Relaxed structures from a DFT study of Nb on Ru's site at the prismatic ⟨a⟩ edge dislocation in Ru (P63/mmc)

They can include metastable forms and reference structures, such as a clean host or a free molecule. Learned potentials proposed many of the starting structures, and made any amorphous part.

The defect in the dipole's cell (NbRu647), relaxed in PBEsol with the first 426 atoms held:
648
Lattice="36.5623 0 0 1.2785 27.9945 0 0 0 8.4954" pbc="T T T"
Ru 19.19 1.385 0.001
Ru 16.396 1.511 0.001
Ru 13.59 1.647 0.001
Ru 35.95 1.571 0.001
Ru 2.203 1.706 0.001
Ru 5.069 1.844 0.001
Ru 10.767 1.772 0.001
Ru 7.897 1.909 0.001
Ru 20.654 3.629 0.001
Ru 23.401 3.554 0.001
Ru 17.89 3.741 0.001
Ru 31.65 3.666 0.001
Ru 34.426 3.784 0.001
Ru 0.657 3.914 0.001
Ru 15.121 3.865 0.001
Ru 12.313 3.998 0.001
Ru 3.474 4.056 0.001
Ru 9.509 4.143 0.001
Ru 6.395 4.243 0.001
Ru 22.066 5.915 0.001
Ru 24.777 5.869 0.001
Ru 27.488 5.876 0.001
Ru 30.207 5.932 0.001
Ru 19.352 6 0.001
Ru 32.933 6.026 0.001
Ru 16.627 6.112 0.001
Ru 35.669 6.143 0.001
Ru 13.882 6.231 0.001
Ru 1.887 6.271 0.001
Ru 4.671 6.44 0
Ru 8.126 6.424 0.002
Ru 11.076 6.373 0.001
Ru 23.445 8.224 0.001
Ru 26.122 8.202 0.002
Ru 28.802 8.229 0.001
Ru 20.774 8.295 0.001
Ru 31.477 8.304 0.001
Ru 18.115 8.397 0.001
Ru 34.137 8.417 0.001
Ru 15.479 8.521 0.001
Ru 36.764 8.554 0.001
Ru 2.775 8.739 0.001
Ru 12.884 8.674 0.001
Ru 5.314 8.927 0
Ru 10.343 8.872 0.001
Ru 7.816 8.973 0
Ru 24.787 10.545 0.002
Ru 27.44 10.544 0.001
Ru 22.142 10.601 0.001
Ru 30.089 10.6 0.002
Ru 19.509 10.702 0.001
Ru 32.725 10.705 0.001
Ru 16.89 10.828 0.001
Ru 35.343 10.842 0.001
Ru 1.378 11.002 0.001
Ru 14.286 10.968 0.001
Ru 11.699 11.111 0
Ru 3.963 11.15 0
Ru 9.12 11.232 0
Ru 6.54 11.268 0
Ru 20.863 13.015 0.002
Ru 18.256 13.143 0.001
Ru 15.657 13.281 0.001
Ru 36.562 13.297 0.001
Ru 2.6 13.446 0.001
Ru 13.059 13.422 0.001
Ru 10.453 13.534 0
Ru 5.211 13.555 0
Ru 7.834 13.588 0
Ru 19.609 15.453 0.001
Ru 17.01 15.596 0.001
Ru 1.245 15.732 0.001
Ru 14.404 15.726 0.001
Ru 3.868 15.844 0.001
Ru 11.784 15.834 0.001
Ru 6.508 15.903 0
Ru 9.151 15.898 0
Ru 18.384 17.911 0.001
Ru 15.769 18.034 0.001
Ru 2.503 18.141 0.001
Ru 13.133 18.141 0.001
Ru 5.159 18.216 0.001
Ru 7.822 18.243 0
Ru 10.483 18.217 0.001
Ru 17.189 20.329 0.001
Ru 14.523 20.439 0.001
Ru 3.776 20.514 0.001
Ru 11.845 20.524 0.001
Ru 6.469 20.566 0.001
Ru 9.158 20.57 0.001
Ru 15.982 22.708 0.001
Ru 13.249 22.813 0.001
Ru 5.077 22.868 0.001
Ru 7.804 22.904 0.001
Ru 10.526 22.884 0.001
Ru 17.467 24.945 0.001
Ru 3.651 25.136 0.001
Ru 14.694 25.067 0.001
Ru 6.417 25.216 0.001
Ru 9.171 25.229 0.001
Ru 11.925 25.176 0.001
Ru 18.981 27.157 0.001
Ru 16.175 27.292 0.001
Ru 2.173 27.36 0.001
Ru 13.38 27.418 0.001
Ru 4.981 27.483 0.001
Ru 10.567 27.534 0.001
Ru 7.786 27.562 0.001
Ru 17.763 0.703 2.125
Ru 14.957 0.839 2.125
Ru 0.827 0.902 2.125
Ru 3.659 1.037 2.125
Ru 12.157 0.965 2.125
Ru 6.496 1.134 2.125
Ru 9.307 1.102 2.125
Ru 22.014 2.82 2.125
Ru 19.245 2.928 2.125
Ru 16.472 3.05 2.125
Ru 33.07 2.978 2.125
Ru 35.86 3.106 2.125
Ru 2.108 3.243 2.125
Ru 13.678 3.187 2.125
Ru 10.872 3.315 2.124
Ru 4.968 3.399 2.125
Ru 7.934 3.515 2.124
Ru 23.413 5.112 2.125
Ru 26.134 5.093 2.125
Ru 28.861 5.13 2.125
Ru 20.689 5.183 2.125
Ru 31.595 5.213 2.125
Ru 17.957 5.288 2.125
Ru 34.339 5.323 2.125
Ru 0.541 5.446 2.125
Ru 15.217 5.404 2.125
Ru 12.43 5.527 2.125
Ru 3.346 5.568 2.125
Ru 6.318 5.638 2.125
Ru 9.603 5.611 2.124
Ru 24.779 7.427 2.125
Ru 27.469 7.432 2.125
Ru 22.092 7.472 2.125
Ru 30.161 7.484 2.125
Ru 19.414 7.556 2.125
Ru 32.845 7.577 2.125
Ru 16.748 7.666 2.125
Ru 35.508 7.695 2.125
Ru 1.57 7.84 2.125
Ru 14.112 7.795 2.125
Ru 4.108 8.04 2.125
Ru 6.596 8.019 2.122
Ru 11.534 7.96 2.124
Ru 9.025 8.075 2.125
Ru 23.453 9.779 2.125
Ru 26.115 9.755 2.125
Ru 28.778 9.782 2.125
Ru 20.803 9.855 2.125
Ru 31.433 9.858 2.125
Ru 18.169 9.961 2.125
Ru 34.069 9.974 2.125
Ru 15.552 10.085 2.125
Ru 36.681 10.11 2.125
Ru 12.957 10.219 2.124
Ru 2.706 10.267 2.124
Ru 5.28 10.43 2.124
Ru 10.38 10.374 2.124
Ru 7.823 10.495 2.124
Ru 22.152 12.162 2.125
Ru 19.533 12.269 2.125
Ru 16.926 12.399 2.125
Ru 35.298 12.409 2.125
Ru 14.328 12.541 2.125
Ru 1.331 12.571 2.125
Ru 3.927 12.704 2.124
Ru 11.735 12.678 2.124
Ru 6.529 12.803 2.124
Ru 9.135 12.777 2.124
Ru 20.877 14.573 2.125
Ru 18.28 14.714 2.125
Ru 15.679 14.852 2.125
Ru 2.579 14.997 2.124
Ru 13.073 14.981 2.124
Ru 5.198 15.096 2.124
Ru 7.83 15.126 2.124
Ru 10.457 15.081 2.124
Ru 17.046 17.167 2.125
Ru 14.427 17.294 2.125
Ru 3.847 17.399 2.124
Ru 11.796 17.395 2.124
Ru 6.497 17.454 2.124
Ru 9.149 17.451 2.124
Ru 18.457 19.474 2.125
Ru 15.822 19.598 2.125
Ru 13.163 19.7 2.124
Ru 5.136 19.769 2.124
Ru 7.815 19.795 2.124
Ru 10.493 19.772 2.124
Ru 17.312 21.883 2.125
Ru 14.585 21.995 2.125
Ru 3.73 22.066 2.125
Ru 6.45 22.121 2.124
Ru 9.16 22.127 2.124
Ru 11.872 22.081 2.124
Ru 16.049 24.255 2.125
Ru 5.052 24.422 2.124
Ru 10.537 24.442 2.125
Ru 13.284 24.367 2.125
Ru 7.796 24.463 2.124
Ru 17.544 26.485 2.125
Ru 14.748 26.611 2.125
Ru 3.606 26.682 2.125
Ru 11.949 26.733 2.125
Ru 6.4 26.777 2.125
Ru 9.174 26.795 2.124
Ru 19.19 1.385 4.249
Ru 16.396 1.511 4.249
Ru 13.59 1.647 4.249
Ru 35.95 1.571 4.249
Ru 2.203 1.706 4.249
Ru 5.069 1.844 4.248
Ru 10.767 1.772 4.249
Ru 7.897 1.909 4.248
Ru 20.654 3.629 4.249
Ru 23.401 3.554 4.249
Ru 17.89 3.741 4.249
Ru 31.65 3.666 4.249
Ru 34.426 3.784 4.249
Ru 0.657 3.914 4.249
Ru 15.121 3.864 4.249
Ru 12.313 3.998 4.249
Ru 3.474 4.056 4.248
Ru 9.509 4.143 4.249
Ru 6.395 4.243 4.249
Ru 22.066 5.915 4.249
Ru 24.777 5.869 4.249
Ru 27.488 5.876 4.249
Ru 30.207 5.932 4.249
Ru 19.352 6 4.249
Ru 32.933 6.026 4.249
Ru 16.627 6.112 4.249
Ru 35.669 6.143 4.249
Ru 13.882 6.231 4.248
Ru 1.887 6.271 4.248
Ru 4.671 6.439 4.248
Ru 8.126 6.424 4.25
Ru 11.076 6.373 4.249
Ru 23.445 8.224 4.249
Ru 26.122 8.202 4.249
Ru 28.802 8.229 4.249
Ru 20.774 8.295 4.249
Ru 31.477 8.304 4.249
Ru 18.115 8.397 4.249
Ru 34.137 8.417 4.249
Ru 15.479 8.521 4.249
Ru 36.764 8.554 4.249
Ru 2.775 8.739 4.248
Ru 12.884 8.674 4.248
Ru 5.314 8.927 4.248
Ru 10.343 8.872 4.249
Ru 7.816 8.973 4.247
Ru 24.787 10.545 4.249
Ru 27.44 10.544 4.249
Ru 22.142 10.601 4.249
Ru 30.089 10.6 4.249
Ru 19.509 10.702 4.249
Ru 32.725 10.705 4.249
Ru 16.89 10.828 4.249
Ru 35.343 10.842 4.249
Ru 1.378 11.002 4.248
Ru 14.286 10.968 4.249
Ru 11.699 11.111 4.248
Ru 3.963 11.15 4.248
Ru 9.12 11.232 4.248
Ru 6.54 11.268 4.248
Ru 20.863 13.015 4.249
Ru 18.256 13.143 4.249
Ru 15.657 13.281 4.249
Ru 36.562 13.297 4.249
Ru 2.6 13.446 4.248
Ru 13.059 13.422 4.248
Ru 10.453 13.534 4.248
Ru 5.211 13.555 4.248
Ru 7.834 13.588 4.248
Ru 19.609 15.453 4.249
Ru 17.01 15.596 4.249
Ru 1.245 15.732 4.248
Ru 14.404 15.726 4.248
Ru 3.868 15.844 4.248
Ru 11.784 15.834 4.248
Ru 6.508 15.903 4.248
Ru 9.151 15.898 4.248
Ru 18.384 17.911 4.249
Ru 15.769 18.034 4.249
Ru 2.503 18.141 4.248
Ru 13.133 18.141 4.248
Ru 5.159 18.216 4.248
Ru 7.822 18.243 4.248
Ru 10.483 18.217 4.248
Ru 17.189 20.329 4.249
Ru 14.523 20.439 4.248
Ru 3.776 20.514 4.248
Ru 11.845 20.524 4.248
Ru 6.469 20.566 4.248
Ru 9.158 20.57 4.248
Ru 15.982 22.708 4.249
Ru 13.249 22.813 4.248
Ru 5.077 22.868 4.248
Ru 7.804 22.904 4.248
Ru 10.526 22.884 4.248
Ru 17.467 24.945 4.249
Ru 3.651 25.136 4.249
Ru 14.694 25.067 4.249
Ru 6.417 25.216 4.248
Ru 9.171 25.229 4.248
Ru 11.925 25.176 4.248
Ru 18.981 27.157 4.249
Ru 16.175 27.292 4.249
Ru 2.173 27.36 4.249
Ru 13.38 27.418 4.249
Ru 4.981 27.483 4.249
Ru 10.567 27.534 4.248
Ru 7.786 27.562 4.248
Ru 17.763 0.703 6.373
Ru 14.957 0.839 6.372
Ru 0.827 0.902 6.372
Ru 3.659 1.037 6.372
Ru 12.157 0.965 6.373
Ru 6.496 1.134 6.372
Ru 9.307 1.102 6.372
Ru 22.014 2.82 6.373
Ru 19.245 2.928 6.373
Ru 16.472 3.05 6.373
Ru 33.07 2.978 6.373
Ru 35.86 3.106 6.372
Ru 2.108 3.243 6.372
Ru 13.678 3.187 6.373
Ru 10.872 3.315 6.372
Ru 4.968 3.399 6.372
Ru 7.934 3.515 6.372
Ru 23.413 5.112 6.373
Ru 26.134 5.093 6.373
Ru 28.861 5.13 6.373
Ru 20.689 5.183 6.373
Ru 31.595 5.213 6.373
Ru 17.957 5.288 6.373
Ru 34.339 5.323 6.372
Ru 0.541 5.446 6.372
Ru 15.217 5.404 6.373
Ru 12.43 5.527 6.373
Ru 3.346 5.568 6.373
Ru 6.318 5.638 6.373
Ru 9.602 5.611 6.372
Ru 24.779 7.427 6.373
Ru 27.469 7.432 6.373
Ru 22.092 7.472 6.373
Ru 30.161 7.484 6.373
Ru 19.414 7.556 6.373
Ru 32.845 7.577 6.372
Ru 16.748 7.666 6.373
Ru 35.508 7.695 6.373
Ru 1.57 7.84 6.373
Ru 14.112 7.795 6.372
Ru 4.108 8.04 6.372
Ru 6.596 8.019 6.37
Ru 11.534 7.96 6.372
Ru 9.025 8.075 6.372
Ru 23.453 9.779 6.373
Ru 26.115 9.755 6.373
Ru 28.778 9.782 6.373
Ru 20.803 9.855 6.373
Ru 31.433 9.858 6.373
Ru 18.169 9.961 6.373
Ru 34.069 9.974 6.373
Ru 15.552 10.085 6.372
Ru 36.681 10.11 6.372
Ru 12.957 10.219 6.372
Ru 2.706 10.267 6.372
Ru 5.28 10.43 6.371
Ru 10.38 10.374 6.372
Ru 7.823 10.495 6.371
Ru 22.152 12.162 6.373
Ru 19.533 12.269 6.373
Ru 16.926 12.399 6.372
Ru 35.298 12.409 6.372
Ru 14.328 12.541 6.372
Ru 1.331 12.571 6.372
Ru 3.927 12.704 6.372
Ru 11.735 12.678 6.372
Ru 6.529 12.803 6.371
Ru 9.135 12.777 6.371
Ru 20.877 14.573 6.373
Ru 18.28 14.714 6.372
Ru 15.679 14.852 6.372
Ru 2.579 14.997 6.372
Ru 13.073 14.981 6.372
Ru 5.198 15.096 6.371
Ru 7.83 15.126 6.372
Ru 10.457 15.081 6.371
Ru 17.046 17.167 6.372
Ru 14.427 17.294 6.372
Ru 3.847 17.399 6.372
Ru 11.796 17.395 6.372
Ru 6.497 17.454 6.372
Ru 9.149 17.451 6.372
Ru 18.457 19.474 6.373
Ru 15.822 19.598 6.372
Ru 13.163 19.7 6.372
Ru 5.136 19.769 6.372
Ru 7.815 19.795 6.372
Ru 10.493 19.772 6.372
Ru 17.312 21.883 6.372
Ru 14.585 21.995 6.372
Ru 3.73 22.066 6.372
Ru 6.45 22.121 6.372
Ru 9.16 22.127 6.372
Ru 11.872 22.081 6.372
Ru 16.049 24.255 6.372
Ru 5.052 24.422 6.372
Ru 10.537 24.442 6.372
Ru 13.284 24.367 6.372
Ru 7.796 24.463 6.372
Ru 17.544 26.485 6.372
Ru 14.748 26.611 6.372
Ru 3.606 26.682 6.372
Ru 11.949 26.733 6.372
Ru 6.4 26.777 6.372
Ru 9.174 26.795 6.372
Ru 24.765 1.204 0.001
Ru 27.534 1.216 0.001
Ru 21.976 1.275 0.001
Ru 30.324 1.303 0.002
Ru 33.132 1.437 0.002
Ru 26.143 3.534 0.001
Ru 28.888 3.572 0.002
Ru 23.479 12.918 0.002
Ru 26.105 12.871 0.002
Ru 28.739 12.896 0.001
Ru 31.359 12.995 0.001
Ru 33.966 13.135 0.001
Ru 24.805 15.226 0.001
Ru 27.412 15.186 0.002
Ru 22.203 15.32 0.001
Ru 30.015 15.281 0.001
Ru 32.612 15.42 0.001
Ru 35.204 15.585 0.001
Ru 26.131 17.507 0.002
Ru 28.674 17.545 0.002
Ru 23.565 17.633 0.001
Ru 31.243 17.712 0.004
Ru 20.987 17.779 0.001
Ru 33.827 17.88 0.001
Ru 36.435 18.023 0.002
Ru 24.936 19.893 0.001
Ru 27.387 19.998 0.032
Ru 22.421 20.053 0.003
Ru 32.381 20.146 0.002
Ru 19.829 20.2 0.001
Ru 1.095 20.422 0.001
Ru 24.322 22.386 0.001
Ru 21.485 22.474 0.001
Ru 33.391 22.548 -0.001
Ru 18.719 22.59 0.001
Ru 36.166 22.675 0.001
Ru 2.342 22.786 0.001
Ru 28.925 24.515 0.021
Ru 23.059 24.687 0.004
Ru 20.245 24.815 0
Ru 34.636 24.886 0.003
Ru 37.429 25.022 0
Ru 27.438 26.858 0.003
Ru 30.251 26.937 0.002
Ru 21.771 27.035 0.001
Ru 33.11 27.088 0
Ru 35.917 27.226 0.001
Ru 26.155 0.434 2.125
Ru 23.354 0.48 2.125
Ru 28.939 0.498 2.125
Ru 20.554 0.583 2.125
Ru 31.76 0.628 2.125
Ru 34.574 0.768 2.125
Ru 24.769 2.769 2.125
Ru 27.523 2.78 2.125
Ru 30.287 2.856 2.125
Ru 24.785 12.099 2.125
Ru 27.429 12.093 2.125
Ru 30.07 12.151 2.125
Ru 32.693 12.262 2.125
Ru 26.105 14.411 2.125
Ru 28.729 14.434 2.126
Ru 23.486 14.465 2.125
Ru 31.341 14.542 2.125
Ru 33.941 14.696 2.125
Ru 36.537 14.857 2.125
Ru 27.41 16.72 2.126
Ru 24.827 16.774 2.126
Ru 29.99 16.822 2.126
Ru 22.245 16.89 2.125
Ru 19.655 17.03 2.125
Ru 32.57 16.99 2.125
Ru 35.165 17.148 2.125
Ru 1.215 17.294 2.125
Ru 26.152 19.012 2.126
Ru 28.671 19.049 2.126
Ru 23.615 19.144 2.125
Ru 31.182 19.244 2.125
Ru 21.063 19.326 2.125
Ru 33.749 19.435 2.125
Ru 36.369 19.582 2.125
Ru 2.462 19.694 2.125
Ru 25.682 21.523 2.122
Ru 22.84 21.647 2.125
Nb 28.988 21.649 2.129
Ru 32.106 21.683 2.125
Ru 20.046 21.762 2.125
Ru 34.829 21.859 2.125
Ru 1.006 21.971 2.125
Ru 27.316 23.803 2.124
Ru 24.432 23.876 2.125
Ru 30.493 23.903 2.125
Ru 21.6 24.004 2.125
Ru 18.815 24.13 2.125
Ru 33.258 24.081 2.125
Ru 36.08 24.213 2.125
Ru 2.286 24.333 2.125
Ru 25.984 26.14 2.125
Ru 28.859 26.116 2.125
Ru 23.154 26.237 2.125
Ru 31.718 26.285 2.125
Ru 20.339 26.352 2.125
Ru 34.551 26.423 2.125
Ru 37.359 26.559 2.125
Ru 24.764 1.204 4.249
Ru 27.535 1.216 4.249
Ru 21.976 1.275 4.249
Ru 30.324 1.303 4.249
Ru 33.132 1.437 4.248
Ru 26.143 3.534 4.249
Ru 28.888 3.572 4.249
Ru 23.479 12.918 4.249
Ru 26.105 12.871 4.249
Ru 28.739 12.896 4.25
Ru 31.36 12.995 4.249
Ru 33.966 13.136 4.248
Ru 24.805 15.226 4.25
Ru 27.412 15.186 4.25
Ru 22.203 15.32 4.249
Ru 32.612 15.42 4.249
Ru 35.204 15.585 4.249
Ru 26.131 17.508 4.249
Ru 23.565 17.633 4.25
Ru 31.243 17.712 4.247
Ru 20.987 17.779 4.249
Ru 33.827 17.88 4.248
Ru 36.435 18.023 4.248
Ru 24.936 19.894 4.25
Ru 27.387 19.997 4.221
Ru 22.421 20.053 4.247
Ru 32.381 20.147 4.247
Ru 19.829 20.2 4.249
Ru 1.095 20.422 4.249
Ru 24.324 22.386 4.249
Ru 21.485 22.474 4.248
Ru 18.719 22.59 4.249
Ru 36.165 22.675 4.249
Ru 2.342 22.786 4.249
Ru 28.923 24.514 4.229
Ru 23.059 24.686 4.246
Ru 20.245 24.815 4.249
Ru 34.636 24.886 4.248
Ru 37.429 25.022 4.25
Ru 27.438 26.858 4.247
Ru 30.251 26.936 4.249
Ru 21.771 27.035 4.248
Ru 33.11 27.088 4.25
Ru 35.917 27.226 4.25
Ru 30.015 15.281 4.25
Ru 28.674 17.545 4.25
Ru 29.852 19.943 4.292
Ru 34.999 20.301 4.251
Ru 27.354 22.397 4.277
Ru 30.623 22.392 4.263
Ru 33.391 22.548 4.251
Ru 25.891 24.565 4.265
Ru 31.819 24.75 4.253
Ru 24.592 26.929 4.253
Ru 26.155 0.432 6.373
Ru 23.354 0.483 6.373
Ru 28.942 0.5 6.373
Ru 20.554 0.583 6.373
Ru 31.762 0.632 6.373
Ru 34.573 0.769 6.373
Ru 24.77 2.769 6.373
Ru 27.523 2.781 6.373
Ru 30.286 2.855 6.373
Ru 24.785 12.099 6.373
Ru 27.428 12.093 6.373
Ru 30.069 12.151 6.373
Ru 32.693 12.263 6.373
Ru 26.104 14.408 6.373
Ru 28.729 14.437 6.373
Ru 23.485 14.464 6.373
Ru 31.342 14.544 6.373
Ru 33.942 14.694 6.373
Ru 36.538 14.857 6.373
Ru 27.406 16.719 6.373
Ru 24.827 16.773 6.373
Ru 29.987 16.833 6.373
Ru 22.245 16.889 6.373
Ru 19.655 17.031 6.373
Ru 32.57 16.985 6.373
Ru 35.164 17.15 6.373
Ru 1.215 17.293 6.372
Ru 26.15 19.012 6.373
Ru 23.612 19.144 6.373
Ru 28.628 19.059 6.373
Ru 31.193 19.23 6.373
Ru 21.065 19.328 6.373
Ru 33.749 19.436 6.373
Ru 36.37 19.58 6.373
Ru 2.463 19.694 6.372
Ru 25.673 21.523 6.373
Ru 22.846 21.646 6.372
Ru 29.197 21.571 6.374
Ru 32.072 21.696 6.373
Ru 20.045 21.762 6.373
Ru 34.83 21.857 6.373
Ru 1.007 21.971 6.373
Ru 27.426 23.792 6.372
Ru 24.404 23.873 6.372
Ru 30.455 23.92 6.373
Ru 21.607 24.004 6.372
Ru 18.813 24.13 6.372
Ru 33.268 24.081 6.373
Ru 36.074 24.214 6.373
Ru 2.288 24.333 6.372
Ru 26.007 26.133 6.373
Ru 28.857 26.116 6.373
Ru 23.152 26.234 6.372
Ru 31.715 26.286 6.373
Ru 20.34 26.353 6.372
Ru 34.548 26.421 6.373
Ru 37.359 26.559 6.373
Ru 29.852 19.943 8.454
Ru 34.999 20.301 8.494
Ru 27.358 22.398 8.47
Ru 30.622 22.393 8.482
Ru 25.89 24.564 8.482
Ru 31.819 24.75 8.492
Ru 24.592 26.929 8.492
